Relaxed surfaces of Ta5GeB2 (I4/mcm)

Miller indices refer to the conventional cell with roughly a = 6.2 Å, c = 11.6 Å. A slab's termination, or an adsorbate's site, needn't be the most stable one. Unless it was free, the lattice is the bulk crystal's, which may come from another functional.

A (001) slab (8 B, 4 Ge and 20 Ta atoms), relaxed in r2SCAN with the first 16 atoms held:
32
Lattice="6.2474 0 0 0 6.2474 0 0 0 25.2054" pbc="T T F"
Ta 0 0 10.354
B 2.376 0.747 10.354
B 5.5 2.376 10.354
Ta 3.124 3.124 10.354
B 0.747 3.871 10.354
B 3.871 5.5 10.354
Ta 4.161 1.037 11.948
Ta 1.037 2.086 11.948
Ta 5.21 4.161 11.948
Ta 2.086 5.21 11.948
Ge 0 0 13.257
Ge 3.124 3.124 13.257
Ta 2.086 1.037 14.566
Ta 5.21 2.086 14.566
Ta 1.037 4.161 14.566
Ta 4.161 5.21 14.566
Ge 0 0 7.508
Ge 3.124 3.124 7.508
Ta 4.219 1.095 8.777
Ta 1.095 2.028 8.777
Ta 5.152 4.219 8.777
Ta 2.028 5.152 8.777
Ta 0 0 16.18
B 3.844 0.72 16.171
B 0.72 2.404 16.171
Ta 3.124 3.124 16.18
B 5.527 3.844 16.171
B 2.404 5.527 16.171
Ta 2.056 1.068 17.708
Ta 5.179 2.056 17.708
Ta 1.068 4.192 17.708
Ta 4.192 5.179 17.708

A (001) slab (16 B, 8 Ge and 40 Ta atoms), relaxed in r2SCAN:
64
Lattice="8.8351 0 0 0 8.8351 0 0 0 26.5143" pbc="T T F"
Ge 0 0 7.511
Ge 4.418 0 7.511
Ta 2.209 0.648 8.758
Ta 5.103 2.223 8.792
Ta 8.149 2.223 8.792
Ta 2.209 3.79 8.842
Ta 6.626 5.045 8.842
Ta 0.686 6.612 8.792
Ta 3.732 6.612 8.792
Ta 6.626 8.188 8.758
B 6.626 1.194 10.322
B 1.205 2.216 10.319
B 3.213 2.216 10.319
Ta 0 4.418 10.345
Ta 4.418 4.418 10.345
B 5.622 6.619 10.319
B 7.63 6.619 10.319
B 2.209 7.641 10.322
Ta 0 0 10.362
Ta 4.418 0 10.362
B 6.626 3.241 10.372
B 2.209 5.594 10.372
Ta 2.209 0.728 11.932
Ta 5.147 2.212 11.936
Ta 8.106 2.212 11.936
Ta 2.209 3.688 11.944
Ta 6.626 5.147 11.944
Ta 0.73 6.623 11.936
Ta 3.688 6.623 11.936
Ta 6.626 8.107 11.932
Ge 0 0 13.253
Ge 4.418 0 13.253
Ge 0 4.418 13.262
Ge 4.418 4.418 13.262
Ta 6.626 0.73 14.57
Ta 0.73 2.205 14.578
Ta 3.688 2.205 14.578
Ta 6.626 3.69 14.582
Ta 2.209 5.146 14.582
Ta 5.147 6.63 14.578
Ta 8.106 6.63 14.578
Ta 2.209 8.105 14.57
B 2.209 1.176 16.142
B 6.626 7.659 16.142
Ta 0 0 16.169
Ta 4.418 0 16.169
B 5.622 2.202 16.195
B 7.63 2.202 16.195
B 2.209 3.224 16.192
Ta 0 4.418 16.152
Ta 4.418 4.418 16.152
B 6.626 5.611 16.192
B 1.205 6.633 16.195
B 3.213 6.633 16.195
Ta 6.626 0.628 17.672
Ta 0.686 2.194 17.722
Ta 3.732 2.194 17.722
Ta 5.103 6.641 17.722
Ta 8.149 6.641 17.722
Ta 2.209 8.207 17.672
Ta 6.626 3.77 17.756
Ta 2.209 5.065 17.756
Ge 0 4.418 19.003
Ge 4.418 4.418 19.003

A (112) slab (12 B, 6 Ge and 30 Ta atoms), relaxed in r2SCAN with the first 20 atoms held:
48
Lattice="7.2964 0 0 0 8.8351 0 0 0 25.0302" pbc="T T F"
B 2.645 6.626 10.424
Ta 4.554 5.159 10.548
Ta 4.554 8.093 10.548
Ta 0.229 6.626 10.966
Ta 1.947 0 11.341
Ta 1.947 4.418 11.341
Ta 3.666 2.209 11.716
Ta 6.637 0.742 12.133
Ta 6.637 3.676 12.133
B 1.25 2.209 12.258
Ta 2.767 6.626 12.897
Ge 4.258 0 13.099
Ge 4.258 4.418 13.099
B 0.61 5.569 13.099
B 0.61 7.683 13.099
Ta 5.749 6.626 13.301
B 7.266 2.209 13.94
Ta 1.879 0.742 14.064
Ta 1.879 3.676 14.064
Ta 4.851 2.209 14.482
Ta 3.023 2.209 7.669
Ta 4.582 0.046 7.856
Ta 4.582 4.371 7.856
Ta 6.213 6.626 8.447
Ta 2.057 5.093 8.628
Ta 2.057 8.159 8.628
B 3.839 6.626 8.798
Ge 6.955 0.08 9.474
Ta 5.418 2.209 9.543
Ge 6.955 4.338 9.474
B 3.345 1.044 9.635
B 3.345 3.374 9.635
Ta 1.232 2.209 9.822
Ta 6.574 4.422 14.839
Ta 6.574 8.83 14.839
Ta 1.034 6.626 15.315
Ta 3.952 5.076 15.722
B 5.888 6.626 15.66
Ta 3.952 8.177 15.722
Ta 0.085 2.209 16.288
B 5.253 1.201 16.575
Ta 3.052 2.209 16.557
B 5.253 3.217 16.575
Ge 1.543 0.009 16.745
Ge 1.543 4.409 16.745
B 4.782 6.626 17.126
Ta 6.36 5.129 17.386
Ta 6.36 8.123 17.386

A (110) slab (24 B, 12 Ge and 60 Ta atoms), relaxed in r2SCAN with the first 36 atoms held:
96
Lattice="8.8351 0 0 0 11.6143 0 0 0 28.1527" pbc="T T F"
Ta 2.209 1.595 11.868
Ta 6.626 4.213 11.868
Ta 6.626 7.402 11.868
Ta 2.209 10.02 11.868
Ta 0 0 12.609
Ta 4.418 0 12.609
Ge 0 2.904 12.609
Ge 4.418 2.904 12.609
Ta 0 5.807 12.609
Ta 4.418 5.807 12.609
Ge 0 8.711 12.609
Ge 4.418 8.711 12.609
Ta 6.626 1.595 13.351
Ta 2.209 4.213 13.351
Ta 2.209 7.402 13.351
Ta 6.626 10.02 13.351
B 2.209 0 13.761
B 6.626 5.807 13.761
B 5.569 0 14.818
B 7.683 0 14.818
Ta 0.742 1.595 14.818
Ta 3.676 1.595 14.818
Ta 5.159 4.213 14.818
Ta 8.093 4.213 14.818
B 1.152 5.807 14.818
B 3.266 5.807 14.818
Ta 5.159 7.402 14.818
Ta 8.093 7.402 14.818
Ta 0.742 10.02 14.818
Ta 3.676 10.02 14.818
B 2.209 0 15.875
B 6.626 5.807 15.875
Ta 6.626 1.595 16.285
Ta 2.209 4.213 16.285
Ta 2.209 7.402 16.285
Ta 6.626 10.02 16.285
Ta 6.626 1.497 7.766
Ta 6.626 10.117 7.766
Ge 0.011 2.926 8.039
Ge 4.407 2.926 8.039
Ge 0.011 8.688 8.039
Ge 4.407 8.688 8.039
Ta 0.07 0 8.167
Ta 4.347 0 8.167
Ta 0.044 5.807 8.293
Ta 4.374 5.807 8.293
Ta 2.209 1.659 9.043
Ta 6.626 4.196 9.005
Ta 6.626 7.418 9.005
Ta 2.209 9.955 9.043
B 6.626 0 9.483
B 2.209 5.807 9.58
B 1.114 0 10.381
B 3.304 0 10.381
Ta 5.15 1.606 10.393
Ta 8.103 1.606 10.393
Ta 0.722 4.209 10.381
Ta 3.696 4.209 10.381
B 5.516 5.807 10.384
B 7.737 5.807 10.384
Ta 0.722 7.405 10.381
Ta 3.696 7.405 10.381
Ta 5.15 10.008 10.393
Ta 8.103 10.008 10.393
B 6.626 0 11.437
B 2.209 5.807 11.467
Ta 0.017 0 17.03
Ta 4.4 0 17.03
Ge 0.024 2.885 17.036
Ge 4.394 2.885 17.036
Ta 4.425 5.807 17.015
Ta 8.827 5.807 17.015
Ge 0.024 8.729 17.036
Ge 4.394 8.729 17.036
Ta 6.626 4.18 17.732
Ta 6.626 7.435 17.732
Ta 2.209 1.631 17.981
Ta 2.209 9.983 17.981
B 6.626 0 18.081
B 2.209 5.807 18.11
B 1.145 0 19.22
B 3.272 0 19.22
Ta 5.13 1.543 19.233
Ta 8.123 1.543 19.233
Ta 0.636 4.327 19.24
Ta 3.781 4.327 19.24
B 5.683 5.807 19.233
B 7.57 5.807 19.233
Ta 0.636 7.287 19.24
Ta 3.781 7.287 19.24
Ta 5.13 10.071 19.233
Ta 8.123 10.071 19.233
B 6.626 0 19.883
B 2.209 5.807 19.957
Ta 6.626 3.923 20.367
Ta 6.626 7.692 20.367

A (114) slab (20 B, 10 Ge and 50 Ta atoms), relaxed in r2SCAN with the first 32 atoms held:
80
Lattice="8.8351 0 0 4.4176 10.5728 0 0 0 27.2707" pbc="T T F"
B 6.626 5.417 11.434
Ta 2.209 2.432 11.488
Ta 6.626 7.875 11.727
B 3.266 4.533 12.015
B 9.987 4.533 12.015
Ta 6.626 1.192 12.303
Ta 11.044 6.635 12.542
B 6.626 3.65 12.595
Ta 5.159 10.539 13.108
Ta 8.093 10.539 13.108
Ta 4.418 2.688 13.228
Ta 8.835 2.688 13.228
Ge 4.418 7.974 13.228
Ge 8.835 7.974 13.228
Ta 5.159 5.409 13.347
Ta 8.093 5.409 13.347
B 2.209 1.725 13.86
Ta 11.044 9.313 13.914
Ta 2.209 4.184 14.153
B 5.569 0.842 14.441
B 7.683 0.842 14.441
Ta 6.626 8.073 14.729
Ta 6.626 2.944 14.968
B 6.626 10.531 15.022
Ta 3.676 6.847 15.535
Ta 9.577 6.847 15.535
Ge 4.418 4.283 15.654
Ge 8.835 4.283 15.654
Ta 4.418 9.569 15.654
Ta 8.835 9.569 15.654
Ta 0.742 1.718 15.774
Ta 3.676 1.718 15.774
Ta 6.626 8.735 7.607
B 2.209 0.46 7.903
Ge 4.454 4.792 8.34
Ge 8.798 4.792 8.34
Ta 4.422 10.08 8.331
Ta 8.831 10.08 8.331
Ta 3.827 7.388 8.352
Ta 9.426 7.388 8.352
Ta 3.56 2.18 8.667
Ta 9.693 2.18 8.667
B 11.044 9.005 9.042
Ta 6.626 6.166 9.104
Ta 6.626 0.932 9.372
B 5.556 8.284 9.631
B 7.697 8.284 9.631
Ta 2.209 4.88 9.771
B 11.044 7.367 10.128
Ta 6.626 10.337 10.205
Ta 5.12 3.644 10.705
Ta 8.133 3.644 10.705
Ge 4.424 1.088 10.848
Ge 8.829 1.088 10.848
Ta 4.415 6.381 10.793
Ta 8.837 6.381 10.793
Ta 9.574 9.104 10.915
Ta 12.514 9.104 10.915
Ta 6.626 5.65 16.255
B 11.044 8.585 16.341
Ta 6.626 0.523 16.687
B 5.579 7.706 16.855
B 7.674 7.706 16.855
Ta 2.209 4.461 17.005
Ta 6.626 9.821 17.327
B 11.044 6.848 17.401
Ta 5.069 3.184 17.98
Ta 8.184 3.184 17.98
Ta 4.438 5.862 18.103
Ta 8.815 5.862 18.103
Ge 4.405 0.556 18.186
Ge 8.847 0.556 18.186
Ta 3.743 8.507 18.164
Ta 9.51 8.507 18.164
Ta 2.209 2.064 18.513
B 6.626 4.879 18.512
Ta 6.626 7.259 18.887
B 3.087 4.08 19.126
B 10.166 4.08 19.126
Ta 11.044 6.229 19.587
